Relaxed crystal structures

TlGa13Te20 (R3), relaxed in r2SCAN+rVV10:
{"group": "R3", "cell": {"a": 14.364, "c": 18.034}, "sites": [["Tl", "3a", 0, 0, -0.0064], ["Ga", "3a", 0, 0, 0.4566], ["Ga", "9b", 0.0085, 0.5828, 0.743], ["Ga", "9b", 0.5699, -0.006, 0.2547], ["Ga", "9b", 0.0933, 0.8835, 0.2601], ["Ga", "9b", 0.8901, 0.089, 0.7428], ["Te", "3a", 0, 0, 0.3099], ["Te", "3a", 0, 0, 0.6819], ["Te", "9b", 0.4016, -0.0227, 0.0222], ["Te", "9b", 0.8527, 0.0427, 0.512], ["Te", "9b", 0.0372, 0.5738, 0.4005], ["Te", "9b", 0.5768, 0.031, 0.5993], ["Te", "9b", 0.0514, 0.189, 0.1238], ["Te", "9b", 0.2066, 0.0518, 0.8785]]}

Tl4GaSi3Te9 (R-3m), relaxed in r2SCAN+rVV10:
{"group": "R-3m", "cell": {"a": 13.411, "c": 23.197}, "sites": [["Tl", "6c", 0, 0, 0.3479], ["Tl", "18f", 0.3351, 0, 0], ["Ga", "6c", 0, 0, 0.0537], ["Si", "18h", 0.1027, 0.8973, 0.2012], ["Te", "18h", 0.105, 0.895, 0.76], ["Te", "18h", 0.1066, 0.8934, 0.0939], ["Te", "18h", 0.1303, 0.8697, 0.432]]}

Tl2In10Sn3Te19 (C2), relaxed in r2SCAN+rVV10:
{"group": "C2", "cell": {"a": 15.151, "b": 15.235, "c": 10.604, "beta": 90}, "sites": [["Tl", "4c", 0.129, 0.3626, 0.2062], ["Sn", "2b", 0, 0.7571, 0.5], ["In", "4c", 0.043, 0.7137, 0.1574], ["In", "4c", 0.4613, 0.7014, 0.3256], ["In", "4c", 0.7398, 0.5817, 0.7695], ["In", "4c", 0.2077, 0.1306, 0.3696], ["Sn", "4c", 0.3804, 0.0031, 0.0664], ["In", "4c", 0.2303, 0.8512, 0.3451], ["Te", "4c", 0.3393, 0.0016, 0.3378], ["Te", "4c", 0.2053, 0.7926, 0.5938], ["Te", "2b", 0, 0.3312, 0.5], ["Te", "4c", 0.4123, 0.0786, 0.679], ["Te", "4c", 0.6783, 0.754, 0.8394], ["Te", "4c", 0.1347, 0.6975, 0.9254], ["Te", "4c", 0.3814, 0.5478, 0.4288], ["Te", "4c", 0.2073, 0.9645, 0.9614], ["Te", "4c", 0.0514, 0.8776, 0.2778], ["Te", "4c", 0.0925, 0.1409, 0.1666]]}

Tl3LaIn6Sn6Te18 (R32), relaxed in r2SCAN+rVV10:
{"group": "R32", "cell": {"a": 15.321, "c": 18.28}, "sites": [["Tl", "9d", 0.2617, 0, 0], ["La", "3b", 0, 0, 0.5], ["In", "18f", 0.0012, 0.5878, 0.2477], ["Sn", "18f", 0.0717, 0.9178, 0.78], ["Te", "9d", 0.839, 0, 0], ["Te", "9e", 0.4212, 0, 0.5], ["Te", "18f", 0.0409, 0.5727, 0.9014], ["Te", "18f", 0.0586, 0.1811, 0.6195]]}

Tl4In8Sn3Te19 (C2), relaxed in r2SCAN+rVV10:
{"group": "C2", "cell": {"a": 15.187, "b": 15.378, "c": 10.589, "beta": 91.12}, "sites": [["Tl", "4c", 0.1401, 0.368, 0.2388], ["Tl", "4c", 0.3971, 0.9953, 0.0636], ["Sn", "2a", 0, -0.0039, 0], ["In", "4c", 0.0402, 0.7218, 0.1544], ["In", "4c", 0.4598, 0.7072, 0.3264], ["Sn", "4c", 0.7413, 0.5888, 0.7678], ["In", "4c", 0.2164, 0.1348, 0.3718], ["In", "4c", 0.2244, 0.8596, 0.3443], ["Te", "4c", 0.3391, 0.0014, 0.3493], ["Te", "4c", 0.1963, 0.7922, 0.5865], ["Te", "2b", 0, 0.336, 0.5], ["Te", "4c", 0.41, 0.0889, 0.6777], ["Te", "4c", 0.6826, 0.7571, 0.8383], ["Te", "4c", 0.1348, 0.7014, 0.928], ["Te", "4c", 0.3819, 0.5549, 0.431], ["Te", "4c", 0.2012, 0.9641, 0.9396], ["Te", "4c", 0.0524, 0.8902, 0.2496], ["Te", "4c", 0.094, 0.1554, 0.1683]]}

Tl4In8SnSi2Te19 (C2), relaxed in r2SCAN+rVV10:
{"group": "C2", "cell": {"a": 15.146, "b": 15.329, "c": 10.382, "beta": 92.57}, "sites": [["Tl", "4c", 0.1341, 0.368, 0.2281], ["Tl", "4c", 0.4036, 0.9863, 0.0847], ["Sn", "2a", 0, -0.0137, 0], ["Si", "4c", 0.0431, 0.7198, 0.1496], ["In", "4c", 0.4577, 0.6998, 0.3211], ["In", "4c", 0.7438, 0.5866, 0.7774], ["In", "4c", 0.2085, 0.1275, 0.3747], ["In", "4c", 0.2308, 0.8515, 0.3492], ["Te", "4c", 0.3382, -0.0006, 0.3699], ["Te", "4c", 0.204, 0.7866, 0.5968], ["Te", "2b", 0, 0.3283, 0.5], ["Te", "4c", 0.416, 0.1025, 0.6899], ["Te", "4c", 0.6843, 0.758, 0.8459], ["Te", "4c", 0.1174, 0.7064, 0.9328], ["Te", "4c", 0.3833, 0.5476, 0.4256], ["Te", "4c", 0.2083, 0.9619, 0.9546], ["Te", "4c", 0.0523, 0.8691, 0.2513], ["Te", "4c", 0.0899, 0.1487, 0.1592]]}

Tl2In10Ge3Te19 (C2), relaxed in r2SCAN+rVV10:
{"group": "C2", "cell": {"a": 15.032, "b": 15.17, "c": 10.459, "beta": 89.45}, "sites": [["Tl", "4c", 0.1177, 0.3673, 0.1924], ["Ge", "2b", 0, 0.765, 0.5], ["In", "4c", 0.0395, 0.7086, 0.1641], ["In", "4c", 0.4607, 0.7016, 0.3259], ["In", "4c", 0.7418, 0.5808, 0.7662], ["In", "4c", 0.2107, 0.1331, 0.3654], ["Ge", "4c", 0.3762, 0.0086, 0.064], ["In", "4c", 0.2287, 0.8512, 0.3447], ["Te", "4c", 0.3404, 0.0012, 0.3227], ["Te", "4c", 0.2004, 0.7945, 0.5969], ["Te", "2b", 0, 0.333, 0.5], ["Te", "4c", 0.4133, 0.0778, 0.6658], ["Te", "4c", 0.679, 0.7527, 0.8415], ["Te", "4c", 0.1363, 0.6918, 0.9296], ["Te", "4c", 0.3802, 0.5476, 0.4322], ["Te", "4c", 0.2142, 0.9656, 0.967], ["Te", "4c", 0.0461, 0.8747, 0.2861], ["Te", "4c", 0.0922, 0.1395, 0.1637]]}

Tl2In10SnGe2Te19 (C2), relaxed in r2SCAN+rVV10:
{"group": "C2", "cell": {"a": 15.119, "b": 15.141, "c": 10.509, "beta": 90.11}, "sites": [["Tl", "4c", 0.1159, 0.3674, 0.1894], ["Sn", "2b", 0, 0.7599, 0.5], ["In", "4c", 0.0426, 0.7093, 0.1591], ["In", "4c", 0.4609, 0.7011, 0.326], ["In", "4c", 0.7409, 0.5806, 0.7673], ["In", "4c", 0.2085, 0.133, 0.3672], ["Ge", "4c", 0.3768, 0.0086, 0.069], ["In", "4c", 0.2301, 0.852, 0.3432], ["Te", "4c", 0.3401, 0.0033, 0.3255], ["Te", "4c", 0.2074, 0.7972, 0.5962], ["Te", "2b", 0, 0.3326, 0.5], ["Te", "4c", 0.4117, 0.0776, 0.67], ["Te", "4c", 0.6788, 0.7529, 0.8411], ["Te", "4c", 0.1353, 0.6915, 0.9256], ["Te", "4c", 0.3808, 0.5467, 0.4316], ["Te", "4c", 0.2162, 0.9656, 0.9676], ["Te", "4c", 0.051, 0.8774, 0.2717], ["Te", "4c", 0.0909, 0.1395, 0.1643]]}

Tl2In10Sn3Te19 (C2), relaxed in r2SCAN+rVV10:
{"group": "C2", "cell": {"a": 15.027, "b": 15.274, "c": 10.76, "beta": 87.82}, "sites": [["Tl", "4c", 0.1245, 0.3701, 0.248], ["Sn", "2b", 0, 0.7581, 0.5], ["In", "4c", 0.0401, 0.7133, 0.1595], ["Sn", "4c", 0.4602, 0.7233, 0.3485], ["In", "4c", 0.7393, 0.5822, 0.7622], ["In", "4c", 0.2079, 0.1261, 0.3761], ["In", "4c", 0.3564, 0.0153, 0.0759], ["In", "4c", 0.2262, 0.8438, 0.3348], ["Te", "4c", 0.339, -0.007, 0.3384], ["Te", "4c", 0.203, 0.7865, 0.5827], ["Te", "2a", 0, 0.4108, 0], ["Te", "4c", 0.4157, 0.0873, 0.6682], ["Te", "4c", 0.6746, 0.747, 0.8455], ["Te", "4c", 0.1361, 0.7012, 0.9274], ["Te", "4c", 0.3861, 0.5496, 0.421], ["Te", "4c", 0.214, 0.9533, 0.9423], ["Te", "4c", 0.0506, 0.8789, 0.2702], ["Te", "4c", 0.0939, 0.15, 0.1815]]}

Tl2In10Sn3Te19 (C2), relaxed in r2SCAN+rVV10:
{"group": "C2", "cell": {"a": 14.854, "b": 15.293, "c": 10.66, "beta": 89.03}, "sites": [["Tl", "4c", 0.1176, 0.3764, 0.2709], ["Sn", "2a", 0, -0.0044, 0], ["In", "4c", 0.0349, 0.7116, 0.1663], ["Sn", "4c", 0.4596, 0.7245, 0.3466], ["In", "4c", 0.7434, 0.5845, 0.7539], ["In", "4c", 0.2094, 0.1308, 0.3751], ["In", "4c", 0.356, 0.0131, 0.076], ["In", "4c", 0.2174, 0.845, 0.3357], ["Te", "4c", 0.3355, -0.0083, 0.3386], ["Te", "4c", 0.199, 0.7879, 0.5842], ["Te", "2a", 0, 0.408, 0], ["Te", "4c", 0.4165, 0.0916, 0.655], ["Te", "4c", 0.6796, 0.7478, 0.8433], ["Te", "4c", 0.1386, 0.697, 0.9357], ["Te", "4c", 0.3887, 0.5521, 0.4266], ["Te", "4c", 0.2123, 0.9513, 0.9298], ["Te", "4c", 0.0446, 0.8843, 0.246], ["Te", "4c", 0.0917, 0.1539, 0.1719]]}
